Relaxed structures: P63mc CdS(10-10) on P42/mnm SnO2(110)

3 cells of CdS(10-10) on 4 of SnO2(110), with [0001] along [1-10]; the film is strained by +3.0% and −0.6% in the plane and −1.6% along its normal. The learned potential PET-MAD placed the film on the substrate, for up to three pairs of terminations. DFT then relaxed up to 6 Å on each side of the interface, with the rest of the substrate held and the rest of the film rigid, and the same atoms of each slab alone.

The interface (36 Cd, 96 O, 36 S and 48 Sn atoms), relaxed in r2SCAN+rVV10:
216
Lattice="0 6.7203 0 -12.8193 0 0 0 0 53.76" pbc="T T F"
O -9.616 0 6.881
O -6.411 0 6.881
O -3.206 0 6.881
O -0.001 0 6.881
Sn -11.217 6.716 8.046
Sn -8.012 6.716 8.046
Sn -4.808 6.716 8.046
Sn -1.603 6.716 8.046
O -11.217 2.111 8.054
O -8.012 2.111 8.054
O -4.807 2.111 8.054
O -1.602 2.111 8.054
O -11.218 4.6 8.052
O -8.013 4.6 8.052
O -4.808 4.6 8.052
O -1.603 4.6 8.052
Sn -9.616 3.356 8.317
Sn -6.411 3.356 8.317
Sn -3.206 3.356 8.317
Sn -0.001 3.356 8.317
O -12.818 6.716 9.494
O -9.613 6.716 9.494
O -6.408 6.716 9.494
O -3.203 6.716 9.494
O -9.615 3.359 10.31
O -6.41 3.359 10.31
O -3.205 3.359 10.31
O 0 3.359 10.31
Sn -9.615 6.718 11.54
Sn -6.41 6.718 11.54
Sn -3.205 6.718 11.54
Sn 0 6.718 11.54
O -11.217 1.313 11.587
O -8.012 1.313 11.587
O -4.807 1.313 11.587
O -1.602 1.313 11.587
Sn -11.217 3.358 11.63
Sn -8.012 3.358 11.63
Sn -4.808 3.358 11.63
Sn -1.603 3.358 11.63
O -11.217 5.403 11.588
O -8.012 5.403 11.588
O -4.807 5.403 11.588
O -1.603 5.403 11.588
O -9.614 3.36 12.886
O -6.41 3.36 12.886
O -3.205 3.36 12.886
O 0 3.36 12.886
O -9.614 0 13.634
O -6.41 0 13.634
O -3.205 0 13.634
O 0 0 13.634
Sn -11.217 0 14.941
Sn -8.012 0 14.941
Sn -4.807 0 14.941
Sn -1.602 0 14.941
O -11.217 2.054 14.941
O -8.012 2.054 14.941
O -4.807 2.054 14.941
O -1.602 2.054 14.941
Sn -9.614 3.36 14.941
Sn -6.41 3.36 14.941
Sn -3.205 3.36 14.941
Sn 0 3.36 14.941
O -11.217 4.666 14.941
O -8.012 4.666 14.941
O -4.807 4.666 14.941
O -1.602 4.666 14.941
O -9.614 0 16.247
O -6.41 0 16.247
O -3.205 0 16.247
O 0 0 16.247
O -9.614 3.36 16.995
O -6.41 3.36 16.995
O -3.205 3.36 16.995
O 0 3.36 16.995
Sn -9.614 0 18.301
Sn -6.41 0 18.301
Sn -3.205 0 18.301
Sn 0 0 18.301
O -11.217 1.306 18.301
O -8.012 1.306 18.301
O -4.807 1.306 18.301
O -1.602 1.306 18.301
Sn -11.217 3.36 18.301
Sn -8.012 3.36 18.301
Sn -4.807 3.36 18.301
Sn -1.602 3.36 18.301
O -11.217 5.414 18.301
O -8.012 5.414 18.301
O -4.807 5.414 18.301
O -1.602 5.414 18.301
O -9.614 3.36 19.607
O -6.41 3.36 19.607
O -3.205 3.36 19.607
O 0 3.36 19.607
O -9.614 0 20.355
O -6.41 0 20.355
O -3.205 0 20.355
O 0 0 20.355
Sn -4.83 0.002 21.622
Sn -1.579 0.002 21.622
O -4.818 2.053 21.631
O -1.592 2.053 21.631
Sn -3.205 3.36 21.624
O -4.816 4.672 21.644
O -1.594 4.672 21.644
Sn -11.208 0 21.688
Sn -8.021 0 21.688
O -11.21 2.049 21.659
O -8.019 2.049 21.659
Sn -12.814 3.36 21.662
Sn -9.614 3.359 21.687
Sn -6.415 3.36 21.662
O -11.211 4.671 21.665
O -8.018 4.671 21.665
O -3.205 0.023 22.861
O -12.816 0.009 22.994
O -6.413 0.009 22.994
O -9.614 6.718 23.046
O -3.205 3.342 23.627
O -12.806 3.348 23.702
O -9.614 3.343 23.746
O -6.423 3.348 23.701
Sn -3.205 0.015 24.821
O -4.753 5.437 24.933
O -1.657 5.437 24.933
O -4.765 1.288 24.994
O -1.645 1.288 24.995
Sn -4.771 3.374 24.978
Sn -1.638 3.374 24.978
Sn -11.244 3.34 25.095
Sn -7.984 3.34 25.095
O -11.262 5.415 25.143
O -7.966 5.415 25.143
Sn -9.614 6.679 25.135
Sn -6.367 6.705 25.067
Sn -0.043 6.705 25.067
O -11.248 1.26 25.196
O -7.981 1.26 25.196
O -3.205 3.359 26.245
O -9.614 3.369 26.322
O -6.309 3.352 26.292
O -0.1 3.352 26.292
S -5.508 6.683 27.702
S -0.9 6.683 27.702
S -9.614 6.646 27.766
Cd -5.375 2.49 28.122
Cd -1.033 2.49 28.122
Cd -9.614 2.411 28.274
Cd -3.204 5.808 28.811
Cd -11.717 5.818 29.007
Cd -7.51 5.818 29.007
S -3.204 3.285 29.192
S -11.732 3.307 29.272
S -7.495 3.307 29.272
S -3.204 6.58 31.338
Cd -3.204 2.402 31.55
S -11.744 6.601 31.461
S -7.484 6.601 31.461
Cd -11.749 2.405 31.603
Cd -7.478 2.405 31.603
S -9.614 3.284 32.609
S -5.34 3.284 32.609
S -1.067 3.284 32.609
Cd -9.614 5.828 32.641
Cd -5.341 5.828 32.641
Cd -1.068 5.828 32.641
Cd -9.614 2.467 35.015
Cd -5.341 2.467 35.015
Cd -1.068 2.467 35.015
S -9.614 6.642 35.047
S -5.341 6.642 35.047
S -1.068 6.642 35.047
S -11.75 3.284 36.147
S -7.477 3.284 36.147
S -3.204 3.284 36.147
Cd -11.751 5.828 36.179
Cd -7.478 5.828 36.179
Cd -3.204 5.828 36.179
Cd -11.75 2.467 38.553
Cd -7.477 2.467 38.553
Cd -3.204 2.467 38.553
S -11.75 6.642 38.585
S -7.477 6.642 38.585
S -3.204 6.642 38.585
S -9.614 3.284 39.685
S -5.34 3.284 39.685
S -1.067 3.284 39.685
Cd -9.614 5.828 39.716
Cd -5.341 5.828 39.716
Cd -1.068 5.828 39.716
Cd -9.614 2.467 42.091
Cd -5.341 2.467 42.091
Cd -1.068 2.467 42.091
S -9.614 6.642 42.123
S -5.341 6.642 42.123
S -1.068 6.642 42.123
S -11.75 3.243 43.237
S -7.477 3.243 43.237
S -3.204 3.243 43.237
Cd -11.75 5.787 43.181
Cd -7.477 5.787 43.181
Cd -3.204 5.787 43.181
S -11.748 6.584 45.615
S -7.475 6.584 45.615
S -3.202 6.584 45.615
Cd -11.749 2.463 45.713
Cd -7.476 2.463 45.713
Cd -3.203 2.463 45.713
Cd -9.61 5.407 46.188
Cd -5.337 5.407 46.188
Cd -1.064 5.407 46.188
S -9.613 3.094 46.878
S -5.339 3.094 46.878
S -1.066 3.094 46.878

The strained slab of P63mc CdS(10-10) alone (36 Cd and 36 S atoms), relaxed in r2SCAN+rVV10:
72
Lattice="0 6.7203 0 -12.8193 0 0 0 0 33.6" pbc="T T F"
S -9.613 6.449 7.289
S -5.34 6.448 7.29
S -1.065 6.45 7.288
Cd -9.61 2.04 7.982
Cd -5.337 2.04 7.977
Cd -1.065 2.043 7.978
S -11.747 3.212 8.549
Cd -11.749 5.812 8.452
Cd -7.476 5.814 8.453
Cd -3.202 5.814 8.453
S -7.473 3.214 8.552
S -3.203 3.215 8.55
S -11.749 6.59 10.933
S -7.475 6.59 10.934
S -3.203 6.592 10.934
Cd -11.748 2.414 10.983
Cd -7.476 2.414 10.985
Cd -3.203 2.416 10.982
S -9.612 3.27 12.043
S -5.339 3.27 12.043
S -1.066 3.27 12.043
Cd -9.613 5.814 12.075
Cd -5.34 5.814 12.075
Cd -1.066 5.814 12.075
Cd -9.612 2.454 14.449
Cd -5.339 2.454 14.449
Cd -1.066 2.454 14.449
S -9.612 6.629 14.481
S -5.339 6.629 14.481
S -1.066 6.629 14.481
S -11.748 3.27 15.581
S -7.475 3.27 15.581
S -3.202 3.27 15.581
Cd -11.749 5.814 15.613
Cd -7.476 5.814 15.613
Cd -3.203 5.814 15.613
Cd -11.749 2.454 17.987
Cd -7.476 2.454 17.987
Cd -3.203 2.454 17.987
S -11.749 6.629 18.019
S -7.476 6.629 18.019
S -3.203 6.629 18.019
S -9.612 3.27 19.119
S -5.339 3.27 19.119
S -1.066 3.27 19.119
Cd -9.613 5.814 19.151
Cd -5.34 5.814 19.151
Cd -1.066 5.814 19.151
Cd -9.612 2.454 21.525
Cd -5.339 2.454 21.525
Cd -1.066 2.454 21.525
S -9.612 6.629 21.557
S -5.339 6.629 21.557
S -1.066 6.629 21.557
Cd -11.749 5.773 22.615
Cd -7.476 5.773 22.615
Cd -3.203 5.773 22.615
S -11.748 3.23 22.672
S -7.475 3.23 22.672
S -3.202 3.23 22.672
S -11.746 6.571 25.049
S -7.473 6.571 25.049
S -3.2 6.571 25.049
Cd -11.748 2.45 25.147
Cd -7.474 2.45 25.147
Cd -3.201 2.45 25.147
Cd -9.609 5.394 25.622
Cd -5.336 5.394 25.622
Cd -1.063 5.394 25.622
S -9.611 3.081 26.312
S -5.338 3.081 26.312
S -1.065 3.081 26.312
